Relaxed structures: Pnma Ni3B(010) on P4/mmm Ba2Nb5O9(001)

4 cells of Ni3B(010) on 5 of Ba2Nb5O9(001), with [001] along [100]; the film is strained by +1.4% and −3.7% in the plane and +1.4% along its normal. The learned potential PET-MAD placed the film on the substrate, for up to three pairs of terminations. DFT then relaxed up to 6 Å on each side of the interface, with the rest of the substrate held and the rest of the film rigid, and the same atoms of each slab alone.

The interface (32 B, 10 Ba, 25 Nb, 96 Ni and 45 O atoms), relaxed in r2SCAN+rVV10:
208
Lattice="4.1681 0 0 0 20.8402 0 0 0 38.4" pbc="T T F"
O 2.078 2.077 7.112
O 2.078 6.245 7.112
O 2.078 10.414 7.112
O 2.078 14.582 7.112
O 2.078 18.75 7.112
Ba 0.007 -0.002 7.243
Ba 0.007 4.166 7.243
Ba 0.007 8.334 7.243
Ba 0.007 12.503 7.243
Ba 0.007 16.671 7.243
Nb 2.084 2.082 9.089
O 4.167 2.082 9.073
O 2.086 4.165 9.073
Nb 2.084 6.25 9.089
O 4.167 6.25 9.073
O 2.086 8.332 9.073
Nb 2.084 10.418 9.089
O 4.167 10.418 9.073
O 2.086 12.501 9.073
Nb 2.084 14.586 9.089
O 4.167 14.586 9.073
O 2.086 16.669 9.073
Nb 2.084 18.754 9.089
O 4.167 18.754 9.073
O 2.086 20.837 9.073
O 2.082 2.081 11.063
O 2.082 6.249 11.063
O 2.082 10.417 11.063
O 2.082 14.585 11.063
O 2.082 18.753 11.063
Ba 0.001 -0.001 11.212
Ba 0.001 4.167 11.212
Ba 0.001 8.335 11.212
Ba 0.001 12.503 11.212
Ba 0.001 16.671 11.212
O 2.098 12.492 13.035
O 2.093 20.825 13.043
O 4.145 2.087 13.082
O 2.037 4.172 13.147
O 4.113 6.256 13.123
O 4.151 10.401 13.095
O 0.043 14.602 13.061
O 2.138 16.674 13.13
O 0.038 18.733 13.082
Nb 2.058 2.077 13.242
O 2.035 8.333 13.154
Nb 2.065 10.407 13.246
Nb 2.133 14.589 13.231
Nb 2.127 18.747 13.235
Nb 2.024 6.255 13.286
Nb 4.134 2.056 15.191
Nb 4.084 6.254 15.231
Nb 4.135 10.421 15.222
O 0.041 12.5 15.164
Nb 2.124 12.503 15.158
Nb 0.07 14.58 15.16
Nb 0.065 18.74 15.201
O 0.011 20.815 15.178
Nb 2.095 20.806 15.179
Nb 1.992 4.143 15.28
O 4.073 4.15 15.284
O 4.074 8.344 15.325
Nb 1.998 8.366 15.309
O 0.12 16.663 15.285
Nb 2.196 16.68 15.266
O 2.126 12.519 17.161
O 0.249 14.502 17.207
O 0.264 18.834 17.243
O 2.144 20.764 17.171
O 4.045 1.935 17.253
O 3.922 6.234 17.268
O 4.047 10.629 17.261
Nb 1.966 1.944 17.434
O 1.844 4.102 17.385
O 1.834 8.388 17.382
Nb 2.355 14.519 17.441
O 2.406 16.65 17.374
Nb 1.855 6.189 17.552
Nb 1.947 10.505 17.73
Nb 2.402 18.707 17.715
Ni 3.974 1.211 19.042
Ni 0.703 3.783 19.046
Ni 0.767 8.651 19.047
Ni 3.914 11.526 19.011
Ni 3.574 16.625 19.043
Ni 3.972 6.311 19.145
Ni 0.364 14.206 19.067
Ni 0.419 19.427 19.061
Ni 1.805 1.88 20.221
Ni 2.813 9.664 20.199
B 0.937 10.377 20.151
Ni 1.748 12.255 20.157
Ni 2.531 14.803 20.249
Ni 1.541 17.543 20.216
B 3.409 18.264 20.22
Ni 2.601 20.135 20.185
B 0.83 0.07 20.314
B 3.626 2.683 20.289
Ni 2.811 4.485 20.308
Ni 1.848 6.99 20.306
B 3.544 13.009 20.306
B 0.764 15.7 20.311
B 0.97 5.217 20.372
B 3.614 7.845 20.359
Ni 3.947 11.464 21.449
Ni 3.864 1.102 21.492
Ni 0.607 3.668 21.526
Ni 0.629 8.915 21.487
Ni 0.498 14.092 21.488
Ni 3.753 16.733 21.477
Ni 0.437 19.34 21.47
Ni 3.947 6.292 21.552
Ni 1.776 0.317 22.318
Ni 2.667 2.947 22.345
Ni 2.694 8.156 22.334
Ni 1.855 10.768 22.302
Ni 2.601 13.305 22.312
Ni 1.699 15.972 22.315
Ni 2.539 18.592 22.301
Ni 1.847 5.53 22.362
B 1.499 9.229 23.536
Ni 3.751 15.177 23.544
B 2.909 17.038 23.525
Ni 0.585 17.795 23.548
B 2.951 1.395 23.561
Ni 0.637 2.142 23.567
B 1.472 3.991 23.576
Ni 3.816 4.759 23.584
B 2.995 6.613 23.591
Ni 0.669 7.376 23.569
Ni 3.823 9.981 23.553
B 2.968 11.813 23.584
Ni 0.629 12.566 23.554
B 1.449 14.422 23.556
B 1.434 19.637 23.584
Ni 3.766 20.384 23.558
Ni 1.793 0.337 24.803
Ni 2.626 2.942 24.803
Ni 1.793 5.547 24.803
Ni 2.626 8.152 24.803
Ni 1.793 10.757 24.803
Ni 2.626 13.362 24.803
Ni 1.793 15.967 24.803
Ni 2.626 18.572 24.803
Ni 3.877 1.07 25.633
Ni 0.541 3.675 25.633
Ni 3.877 6.28 25.633
Ni 0.541 8.885 25.633
Ni 3.877 11.49 25.633
Ni 0.541 14.095 25.633
Ni 3.877 16.7 25.633
Ni 0.541 19.305 25.633
B 0.875 0.007 26.868
Ni 1.702 1.853 26.859
B 3.542 2.611 26.869
Ni 2.715 4.458 26.86
B 0.875 5.217 26.868
Ni 1.702 7.063 26.859
B 3.542 7.821 26.869
Ni 2.715 9.668 26.86
B 0.875 10.427 26.868
Ni 1.702 12.273 26.859
B 3.542 13.031 26.869
Ni 2.715 14.878 26.86
B 0.875 15.637 26.868
Ni 1.702 17.483 26.859
B 3.542 18.241 26.869
Ni 2.715 20.088 26.86
Ni 3.876 1.069 28.106
Ni 0.541 3.675 28.106
Ni 3.876 6.279 28.106
Ni 0.541 8.885 28.106
Ni 3.876 11.489 28.106
Ni 0.541 14.095 28.106
Ni 3.876 16.699 28.106
Ni 0.541 19.305 28.106
Ni 1.79 0.333 28.901
Ni 2.627 2.938 28.901
Ni 1.79 5.543 28.901
Ni 2.627 8.148 28.901
Ni 1.79 10.754 28.901
Ni 2.627 13.358 28.901
Ni 1.79 15.963 28.901
Ni 2.627 18.568 28.901
B 1.472 3.995 30.147
B 1.472 9.205 30.147
B 1.472 14.415 30.147
B 1.472 19.625 30.147
B 2.94 1.393 30.151
Ni 0.606 2.156 30.19
Ni 3.809 4.763 30.189
B 2.94 6.603 30.151
Ni 0.606 7.366 30.19
Ni 3.809 9.974 30.189
B 2.94 11.813 30.151
Ni 0.606 12.576 30.19
Ni 3.809 15.184 30.189
B 2.94 17.023 30.151
Ni 0.606 17.786 30.19
Ni 3.809 20.394 30.189
Ni 1.781 0.331 31.317
Ni 2.63 2.941 31.317
Ni 1.781 5.541 31.317
Ni 2.63 8.152 31.317
Ni 1.781 10.751 31.317
Ni 2.63 13.361 31.317
Ni 1.781 15.961 31.317
Ni 2.63 18.572 31.317

The strained slab of Pnma Ni3B(010) alone (32 B and 96 Ni atoms), relaxed in r2SCAN+rVV10:
128
Lattice="4.1681 0 0 0 20.8402 0 0 0 25.6" pbc="T T F"
Ni 3.865 1.065 6.666
Ni 0.551 3.669 6.667
Ni 3.865 6.275 6.666
Ni 0.551 8.879 6.667
Ni 3.865 11.485 6.666
Ni 0.551 14.089 6.667
Ni 3.865 16.695 6.666
Ni 0.551 19.299 6.667
B 0.857 0.001 7.836
Ni 1.723 1.842 7.824
B 3.559 2.606 7.837
Ni 2.693 4.447 7.824
B 0.857 5.211 7.836
Ni 1.723 7.052 7.824
B 3.559 7.816 7.837
Ni 2.693 9.657 7.824
B 0.857 10.421 7.836
Ni 1.723 12.262 7.824
B 3.559 13.026 7.837
Ni 2.693 14.867 7.824
B 0.857 15.631 7.836
Ni 1.723 17.472 7.824
B 3.559 18.236 7.837
Ni 2.693 20.078 7.824
Ni 3.88 1.058 9.097
Ni 0.538 3.663 9.097
Ni 3.88 6.268 9.097
Ni 0.538 8.873 9.097
Ni 3.88 11.478 9.097
Ni 0.538 14.084 9.097
Ni 3.88 16.688 9.097
Ni 0.538 19.294 9.097
Ni 1.794 0.311 9.903
Ni 2.623 2.916 9.903
Ni 1.794 5.521 9.903
Ni 2.623 8.126 9.903
Ni 1.794 10.731 9.903
Ni 2.623 13.336 9.903
Ni 1.794 15.941 9.903
Ni 2.623 18.546 9.903
B 2.954 1.378 11.149
Ni 0.63 2.134 11.149
B 1.464 3.983 11.15
Ni 3.789 4.739 11.148
B 2.954 6.588 11.149
Ni 0.63 7.344 11.149
B 1.464 9.193 11.15
Ni 3.789 9.949 11.148
B 2.954 11.798 11.149
Ni 0.63 12.554 11.149
B 1.464 14.403 11.15
Ni 3.789 15.159 11.148
B 2.954 17.008 11.149
Ni 0.63 17.764 11.149
B 1.464 19.613 11.15
Ni 3.789 20.369 11.148
Ni 1.793 0.315 12.386
Ni 2.626 2.921 12.386
Ni 1.793 5.525 12.386
Ni 2.626 8.13 12.386
Ni 1.793 10.736 12.386
Ni 2.626 13.341 12.386
Ni 1.793 15.945 12.386
Ni 2.626 18.551 12.386
Ni 3.877 1.048 13.216
Ni 0.541 3.653 13.215
Ni 3.877 6.258 13.216
Ni 0.541 8.863 13.215
Ni 3.877 11.468 13.216
Ni 0.541 14.073 13.215
Ni 3.877 16.678 13.216
Ni 0.541 19.283 13.215
Ni 1.703 1.831 14.442
Ni 2.716 4.436 14.442
Ni 1.703 7.041 14.442
Ni 2.716 9.647 14.442
Ni 1.703 12.251 14.442
Ni 2.716 14.857 14.442
Ni 1.703 17.461 14.442
Ni 2.716 20.067 14.442
B 3.543 2.59 14.451
B 0.875 5.195 14.451
B 3.543 7.8 14.451
B 0.875 10.405 14.451
B 3.543 13.01 14.451
B 0.875 15.615 14.451
B 3.543 18.22 14.451
B 0.875 20.826 14.451
Ni 3.876 1.047 15.688
Ni 0.542 3.654 15.689
Ni 3.876 6.258 15.688
Ni 0.542 8.864 15.689
Ni 3.876 11.467 15.688
Ni 0.542 14.074 15.689
Ni 3.876 16.678 15.688
Ni 0.542 19.284 15.689
Ni 1.791 0.312 16.484
Ni 2.628 2.916 16.484
Ni 1.791 5.522 16.484
Ni 2.628 8.126 16.484
Ni 1.791 10.732 16.484
Ni 2.628 13.336 16.484
Ni 1.791 15.942 16.484
Ni 2.628 18.546 16.484
B 2.94 1.371 17.734
B 1.472 3.974 17.729
B 2.94 6.581 17.734
B 1.472 9.184 17.729
B 2.94 11.791 17.734
B 1.472 14.394 17.729
B 2.94 17.001 17.734
B 1.472 19.604 17.729
Ni 0.606 2.135 17.773
Ni 3.809 4.742 17.771
Ni 0.606 7.345 17.773
Ni 3.809 9.952 17.771
Ni 0.606 12.555 17.773
Ni 3.809 15.162 17.771
Ni 0.606 17.765 17.773
Ni 3.809 20.372 17.771
Ni 1.781 0.309 18.899
Ni 2.63 2.92 18.9
Ni 1.781 5.52 18.899
Ni 2.63 8.13 18.9
Ni 1.781 10.729 18.899
Ni 2.63 13.34 18.9
Ni 1.781 15.94 18.899
Ni 2.63 18.55 18.9

The interface (32 B, 10 Ba, 25 Nb, 96 Ni and 45 O atoms), relaxed in r2SCAN+rVV10:
208
Lattice="4.1681 0 0 0 20.8402 0 0 0 38.4" pbc="T T F"
O 2.078 2.077 7.198
O 2.078 6.245 7.198
O 2.078 10.414 7.198
O 2.078 14.582 7.198
O 2.078 18.75 7.198
Ba 0.007 -0.002 7.33
Ba 0.007 4.166 7.33
Ba 0.007 8.334 7.33
Ba 0.007 12.503 7.33
Ba 0.007 16.671 7.33
Nb 2.084 2.082 9.176
O 4.167 2.082 9.159
O 2.086 4.165 9.159
Nb 2.084 6.25 9.176
O 4.167 6.25 9.159
O 2.086 8.332 9.159
Nb 2.084 10.418 9.176
O 4.167 10.418 9.159
O 2.086 12.501 9.159
Nb 2.084 14.586 9.176
O 4.167 14.586 9.159
O 2.086 16.669 9.159
Nb 2.084 18.754 9.176
O 4.167 18.754 9.159
O 2.086 20.837 9.159
O 2.082 2.081 11.149
O 2.082 6.249 11.149
O 2.082 10.417 11.149
O 2.082 14.585 11.149
O 2.082 18.753 11.149
Ba 0.001 -0.001 11.299
Ba 0.001 4.167 11.299
Ba 0.001 8.335 11.299
Ba 0.001 12.503 11.299
Ba 0.001 16.671 11.299
O 2.097 8.329 13.113
O 2.084 16.667 13.122
O 2.038 0.006 13.24
O 4.125 2.085 13.225
O 2.045 4.16 13.244
O 4.158 6.235 13.186
O 0.031 10.429 13.153
O 2.116 12.503 13.17
O 0.022 14.573 13.162
O 4.145 18.763 13.187
Nb 2.076 6.24 13.341
Nb 2.118 10.42 13.315
Nb 2.108 14.58 13.316
Nb 2.06 18.758 13.345
Nb 2.041 2.087 13.389
Nb 2.115 8.349 15.238
Nb 4.098 2.09 15.339
Nb 4.149 6.265 15.308
O 0.034 8.344 15.257
Nb 0.056 10.419 15.261
Nb 2.154 12.506 15.307
Nb 0.04 14.573 15.278
O 0 16.649 15.271
Nb 2.084 16.639 15.254
Nb 4.131 18.731 15.303
Nb 2.031 4.201 15.407
O 4.108 4.183 15.419
O 0.074 12.497 15.356
Nb 2.016 20.81 15.376
O 4.095 20.824 15.408
O 2.159 8.393 17.213
O 2.09 16.589 17.229
O 2.238 12.479 17.343
O 4.039 2.083 17.388
O 1.886 4.234 17.449
O 0.001 6.474 17.369
O 0.193 10.336 17.351
O 0.136 14.636 17.35
O 4.079 18.546 17.387
O 1.869 20.798 17.463
Nb 1.997 18.608 17.646
Nb 1.948 2.055 17.737
Nb 2.322 10.418 17.675
Nb 2.069 6.364 17.776
Nb 2.279 14.535 17.762
Ni 0.772 4.627 19.245
Ni 4.105 7.256 19.205
Ni 0.336 15.138 19.248
Ni 3.953 17.761 19.245
Ni 0.829 20.508 19.212
Ni 4.06 2.164 19.302
Ni 0.467 9.895 19.267
Ni 3.797 12.561 19.342
Ni 1.979 8.08 20.033
Ni 2.844 0.317 20.148
Ni 2.82 5.482 20.104
Ni 2.595 10.649 20.105
Ni 1.736 13.4 20.114
Ni 2.48 15.907 20.057
Ni 1.854 18.496 20.104
Ni 1.963 2.799 20.177
Ni 0.771 1.041 21.336
Ni 3.938 3.658 21.32
B 1.607 4.412 21.287
Ni 0.766 6.251 21.267
B 3.069 7.002 21.339
Ni 3.885 8.826 21.292
B 1.49 9.61 21.332
Ni 0.644 11.471 21.305
B 2.958 12.245 21.26
Ni 3.78 14.109 21.325
Ni 0.624 16.678 21.3
B 3.027 17.458 21.269
Ni 3.918 19.307 21.253
B 1.606 20.06 21.296
B 3.127 1.807 21.412
B 1.462 14.849 21.416
Ni 2.727 0.248 22.606
Ni 1.909 2.894 22.595
Ni 2.718 5.47 22.58
Ni 1.887 8.079 22.552
Ni 2.68 10.689 22.55
Ni 1.844 13.271 22.586
Ni 2.671 15.945 22.558
Ni 1.901 18.506 22.553
Ni 3.981 2.12 23.398
Ni 0.63 4.74 23.395
Ni 3.971 7.331 23.384
Ni 0.607 9.931 23.383
Ni 3.939 12.54 23.394
Ni 0.603 15.153 23.391
Ni 3.975 17.765 23.387
Ni 0.631 20.346 23.393
B 3.63 0.587 24.635
Ni 1.789 1.349 24.635
B 0.954 3.191 24.634
Ni 2.796 3.953 24.635
B 3.63 5.797 24.635
Ni 1.789 6.559 24.635
B 0.954 8.402 24.634
Ni 2.796 9.163 24.635
B 3.63 11.007 24.635
Ni 1.789 11.769 24.635
B 0.954 13.611 24.634
Ni 2.796 14.373 24.635
B 3.63 16.217 24.635
Ni 1.789 16.979 24.635
B 0.954 18.822 24.634
Ni 2.796 19.583 24.635
Ni 3.96 2.125 25.877
Ni 0.624 4.73 25.877
Ni 3.96 7.335 25.877
Ni 0.624 9.94 25.877
Ni 3.96 12.545 25.877
Ni 0.624 15.15 25.877
Ni 3.96 17.755 25.877
Ni 0.624 20.36 25.877
Ni 2.708 0.252 26.707
Ni 1.876 2.857 26.707
Ni 2.708 5.462 26.707
Ni 1.876 8.068 26.707
Ni 2.708 10.672 26.707
Ni 1.876 13.278 26.707
Ni 2.708 15.883 26.707
Ni 1.876 18.488 26.707
B 3.046 1.796 27.933
B 1.536 4.401 27.932
B 3.046 7.006 27.933
B 1.536 9.611 27.932
B 3.046 12.216 27.933
B 1.536 14.821 27.932
B 3.046 17.426 27.933
B 1.536 20.031 27.932
Ni 0.71 1.034 27.956
Ni 3.873 3.638 27.955
Ni 0.71 6.244 27.956
Ni 3.873 8.848 27.955
Ni 0.71 11.454 27.956
Ni 3.873 14.058 27.955
Ni 0.71 16.664 27.956
Ni 3.873 19.268 27.955
Ni 2.732 0.259 29.159
Ni 1.851 2.864 29.159
Ni 2.732 5.469 29.159
Ni 1.851 8.074 29.159
Ni 2.732 10.679 29.159
Ni 1.851 13.284 29.159
Ni 2.732 15.889 29.159
Ni 1.851 18.494 29.159
Ni 3.919 2.156 30.102
Ni 0.665 4.759 30.102
Ni 3.919 7.366 30.102
Ni 0.665 9.969 30.102
Ni 3.919 12.576 30.102
Ni 0.665 15.179 30.102
Ni 3.919 17.786 30.102
Ni 0.665 20.39 30.102
B 3.533 0.566 31.077
B 1.053 3.171 31.076
B 3.533 5.777 31.077
B 1.053 8.381 31.076
B 3.533 10.987 31.077
B 1.053 13.591 31.076
B 3.533 16.197 31.077
B 1.053 18.801 31.076
Ni 1.763 1.361 31.227
Ni 2.82 3.968 31.227
Ni 1.763 6.571 31.227
Ni 2.82 9.178 31.227
Ni 1.763 11.781 31.227
Ni 2.82 14.388 31.227
Ni 1.763 16.991 31.227
Ni 2.82 19.598 31.227

The strained slab of Pnma Ni3B(010) alone (32 B and 96 Ni atoms), relaxed in r2SCAN+rVV10:
128
Lattice="4.1681 0 0 0 20.8402 0 0 0 25.6" pbc="T T F"
Ni 4.039 2.099 6.88
Ni 0.527 4.704 6.88
Ni 4.038 7.307 6.88
Ni 0.528 9.914 6.88
Ni 4.039 12.518 6.879
Ni 0.529 15.124 6.88
Ni 4.038 17.729 6.88
Ni 0.528 20.334 6.88
Ni 2.632 0.286 7.498
Ni 1.934 2.892 7.499
Ni 2.632 5.495 7.498
Ni 1.933 8.101 7.499
Ni 2.633 10.706 7.498
Ni 1.934 13.311 7.499
Ni 2.633 15.916 7.499
Ni 1.934 18.521 7.499
Ni 0.714 1.047 8.817
B 3.023 1.794 8.762
Ni 3.854 3.651 8.817
B 1.544 4.4 8.764
Ni 0.714 6.257 8.818
B 3.023 7.004 8.762
Ni 3.854 8.861 8.817
B 1.544 9.61 8.763
Ni 0.714 11.467 8.817
B 3.023 12.214 8.763
Ni 3.854 14.071 8.817
B 1.544 14.82 8.763
Ni 0.714 16.677 8.817
B 3.023 17.424 8.763
Ni 3.854 19.282 8.817
B 1.544 20.03 8.763
Ni 2.701 0.264 10.03
Ni 1.867 2.868 10.03
Ni 2.701 5.474 10.03
Ni 1.867 8.079 10.03
Ni 2.701 10.683 10.03
Ni 1.867 13.289 10.03
Ni 2.701 15.893 10.03
Ni 1.867 18.499 10.03
Ni 3.95 2.122 10.86
Ni 0.618 4.727 10.86
Ni 3.95 7.333 10.86
Ni 0.618 9.938 10.86
Ni 3.95 12.542 10.86
Ni 0.618 15.148 10.86
Ni 3.95 17.753 10.86
Ni 0.618 20.358 10.86
B 3.622 0.582 12.098
Ni 1.781 1.344 12.098
B 0.947 3.187 12.097
Ni 2.788 3.948 12.098
B 3.622 5.792 12.098
Ni 1.781 6.554 12.098
B 0.947 8.397 12.097
Ni 2.788 9.158 12.098
B 3.622 11.002 12.098
Ni 1.781 11.764 12.098
B 0.947 13.607 12.097
Ni 2.788 14.368 12.098
B 3.622 16.212 12.098
Ni 1.781 16.974 12.098
B 0.947 18.817 12.097
Ni 2.788 19.578 12.098
Ni 3.952 2.12 13.34
Ni 0.617 4.725 13.34
Ni 3.952 7.33 13.34
Ni 0.617 9.935 13.34
Ni 3.952 12.54 13.34
Ni 0.617 15.145 13.34
Ni 3.952 17.75 13.34
Ni 0.617 20.355 13.34
Ni 2.7 0.247 14.17
Ni 1.868 2.853 14.171
Ni 2.7 5.457 14.17
Ni 1.868 8.063 14.171
Ni 2.7 10.668 14.17
Ni 1.868 13.273 14.171
Ni 2.7 15.878 14.17
Ni 1.868 18.483 14.171
Ni 0.702 1.029 15.419
B 3.038 1.791 15.396
Ni 3.865 3.633 15.418
B 1.528 4.396 15.395
Ni 0.702 6.239 15.419
B 3.038 7.001 15.396
Ni 3.865 8.843 15.418
B 1.528 9.606 15.395
Ni 0.702 11.449 15.419
B 3.038 12.211 15.396
Ni 3.865 14.053 15.418
B 1.528 14.816 15.395
Ni 0.702 16.659 15.419
B 3.038 17.421 15.396
Ni 3.865 19.263 15.418
B 1.528 20.026 15.395
Ni 2.724 0.254 16.622
Ni 1.843 2.859 16.622
Ni 2.724 5.464 16.622
Ni 1.843 8.069 16.622
Ni 2.724 10.674 16.622
Ni 1.843 13.279 16.622
Ni 2.724 15.884 16.622
Ni 1.843 18.49 16.622
Ni 3.911 2.151 17.565
Ni 0.657 4.754 17.564
Ni 3.911 7.361 17.565
Ni 0.657 9.964 17.564
Ni 3.911 12.571 17.565
Ni 0.657 15.175 17.564
Ni 3.911 17.781 17.565
Ni 0.657 20.385 17.564
B 3.525 0.561 18.54
B 1.045 3.166 18.538
B 3.525 5.772 18.54
B 1.045 8.376 18.538
B 3.525 10.982 18.54
B 1.045 13.586 18.538
B 3.525 16.192 18.54
B 1.045 18.796 18.538
Ni 1.755 1.356 18.69
Ni 2.812 3.963 18.69
Ni 1.755 6.566 18.69
Ni 2.812 9.173 18.69
Ni 1.755 11.776 18.69
Ni 2.812 14.383 18.69
Ni 1.755 16.986 18.69
Ni 2.812 19.593 18.69

The interface (32 B, 10 Ba, 25 Nb, 96 Ni and 45 O atoms), relaxed in r2SCAN+rVV10:
208
Lattice="4.1681 0 0 0 20.8402 0 0 0 38.4" pbc="T T F"
O 2.082 0.002 6.996
O 0.001 2.089 6.998
O 2.082 4.17 6.996
O 0.001 6.257 6.998
O 2.082 8.338 6.996
O 0.001 10.425 6.998
O 2.082 12.506 6.996
O 0.001 14.593 6.998
O 2.082 16.674 6.996
O 0.001 18.761 6.998
Nb 2.091 2.091 7.113
Nb 2.091 6.259 7.113
Nb 2.091 10.427 7.113
Nb 2.091 14.595 7.113
Nb 2.091 18.763 7.113
Nb 0.001 2.083 9.053
Nb 2.087 4.161 9.053
Nb 0.001 6.251 9.053
Nb 2.087 8.329 9.053
Nb 0.001 10.42 9.053
Nb 2.087 12.497 9.053
Nb 0.001 14.588 9.053
Nb 2.087 16.665 9.053
Nb 0.001 18.756 9.053
Nb 2.087 20.833 9.053
O 0.002 -0.001 9.159
O 0.002 4.167 9.159
O 0.002 8.335 9.159
O 0.002 12.503 9.159
O 0.002 16.671 9.159
Nb 2.086 2.085 11.112
Nb 2.086 6.253 11.112
Nb 2.086 10.421 11.112
Nb 2.086 14.589 11.112
Nb 2.086 18.757 11.112
O 2.084 0 11.223
O 0 2.084 11.223
O 2.084 4.168 11.223
O 0 6.252 11.223
O 2.084 8.336 11.223
O 0 10.42 11.223
O 2.084 12.504 11.223
O 0 14.588 11.223
O 2.084 16.672 11.223
O 0 18.756 11.223
Ba 4.167 8.334 13.148
Ba 0.002 12.507 13.143
Ba 0.005 16.675 13.146
Ba 0.001 0.002 13.162
O 2.097 2.086 13.248
Ba 4.165 4.172 13.165
O 2.093 6.245 13.241
O 2.066 10.447 13.221
O 2.075 14.567 13.22
O 2.107 18.769 13.238
O 2.081 8.356 15.119
O 2.096 16.663 15.117
O 0.011 2.086 15.205
Nb 2.065 2.087 15.237
O 2.065 4.191 15.238
O 0.008 6.262 15.2
Nb 2.071 6.271 15.227
Nb 2.091 10.431 15.196
O 4.146 10.44 15.171
O 2.094 12.507 15.212
Nb 2.101 14.586 15.197
O 4.16 14.576 15.171
Nb 2.087 18.744 15.219
O 0.029 18.754 15.194
O 2.079 20.822 15.235
Ba 0.006 8.387 17.133
O 1.989 10.352 17.137
O 2.024 14.668 17.137
Ba 0.041 16.638 17.135
O 2.161 2.081 17.169
Ba 4.068 4.178 17.204
O 2.138 6.438 17.175
Ba 0.085 12.513 17.195
O 2.179 18.585 17.168
Ba 4.094 20.831 17.199
Ni 1.786 10.087 19.035
Ni 1.869 14.918 19.041
Ni 2.396 18.012 19.045
Ni 2.277 2.075 19.081
Ni 2.323 7.024 19.059
Ni 1.598 4.675 19.322
Ni 1.587 20.29 19.345
Ni 2.581 12.452 19.372
B 2.725 8.724 20.138
B 1.46 16.593 20.112
Ni 0.445 8.085 20.319
Ni 3.741 15.925 20.314
Ni 3.598 0.3 20.419
B 1.263 1.01 20.446
Ni 0.399 2.849 20.414
B 2.763 3.569 20.372
Ni 3.631 5.395 20.422
Ni 3.743 10.554 20.364
Ni 0.551 13.28 20.425
Ni 0.421 18.391 20.37
B 1.228 6.214 20.507
B 1.31 11.436 20.463
B 2.914 14.038 20.488
B 2.868 19.299 20.498
Ni 2.503 7.304 21.521
Ni 1.708 9.806 21.51
Ni 1.672 15.162 21.507
Ni 2.456 17.643 21.515
Ni 2.448 2.07 21.597
Ni 1.625 4.633 21.689
Ni 2.553 12.454 21.702
Ni 1.598 20.286 21.693
Ni 0.416 6.545 22.439
Ni 3.777 9.134 22.443
Ni 3.744 14.38 22.429
Ni 0.38 16.958 22.448
Ni 0.38 1.331 22.461
Ni 3.708 3.902 22.485
Ni 0.462 11.67 22.458
Ni 3.692 19.5 22.461
Ni 2.565 0.527 23.692
B 3.386 2.37 23.719
Ni 1.556 3.13 23.705
B 0.728 4.992 23.691
Ni 2.579 5.764 23.675
B 3.426 7.6 23.682
Ni 1.592 8.346 23.663
B 0.753 10.177 23.723
Ni 2.593 10.929 23.683
B 3.434 12.803 23.667
Ni 1.569 13.573 23.668
B 0.727 15.415 23.688
Ni 2.557 16.164 23.663
B 3.395 17.997 23.718
Ni 1.556 18.745 23.682
B 0.714 20.608 23.684
Ni 0.403 1.316 24.929
Ni 3.738 3.921 24.929
Ni 0.403 6.526 24.929
Ni 3.738 9.131 24.929
Ni 0.403 11.736 24.929
Ni 3.738 14.341 24.929
Ni 0.403 16.946 24.929
Ni 3.738 19.551 24.929
Ni 2.486 2.048 25.759
Ni 1.654 4.653 25.759
Ni 2.486 7.258 25.759
Ni 1.654 9.863 25.759
Ni 2.486 12.468 25.759
Ni 1.654 15.074 25.759
Ni 2.486 17.678 25.759
Ni 1.654 20.284 25.759
Ni 3.647 0.227 26.985
B 1.32 0.985 26.995
Ni 0.492 2.832 26.986
B 2.82 3.591 26.994
Ni 3.647 5.437 26.985
B 1.32 6.195 26.995
Ni 0.492 8.042 26.986
B 2.82 8.801 26.994
Ni 3.647 10.647 26.985
B 1.32 11.405 26.995
Ni 0.492 13.252 26.986
B 2.82 14.011 26.994
Ni 3.647 15.857 26.985
B 1.32 16.615 26.995
Ni 0.492 18.462 26.986
B 2.82 19.221 26.994
Ni 2.487 2.049 28.232
Ni 1.653 4.653 28.232
Ni 2.487 7.259 28.232
Ni 1.653 9.863 28.232
Ni 2.487 12.469 28.232
Ni 1.653 15.073 28.232
Ni 2.487 17.679 28.232
Ni 1.653 20.283 28.232
Ni 0.404 1.311 29.027
Ni 3.735 3.917 29.027
Ni 0.404 6.521 29.027
Ni 3.735 9.127 29.027
Ni 0.404 11.731 29.027
Ni 3.735 14.337 29.027
Ni 0.404 16.942 29.027
Ni 3.735 19.547 29.027
Ni 2.551 0.53 30.316
B 3.417 2.369 30.273
Ni 1.586 3.137 30.314
B 0.717 4.976 30.277
Ni 2.551 5.74 30.316
B 3.417 7.579 30.273
Ni 1.586 8.347 30.314
B 0.717 10.186 30.277
Ni 2.551 10.95 30.316
B 3.417 12.789 30.273
Ni 1.586 13.557 30.314
B 0.717 15.396 30.277
Ni 2.551 16.16 30.316
B 3.417 17.999 30.273
Ni 1.586 18.767 30.314
B 0.717 20.606 30.277
Ni 0.407 1.315 31.443
Ni 3.726 3.915 31.443
Ni 0.407 6.525 31.443
Ni 3.726 9.125 31.443
Ni 0.407 11.735 31.443
Ni 3.726 14.335 31.443
Ni 0.407 16.945 31.443
Ni 3.726 19.545 31.443
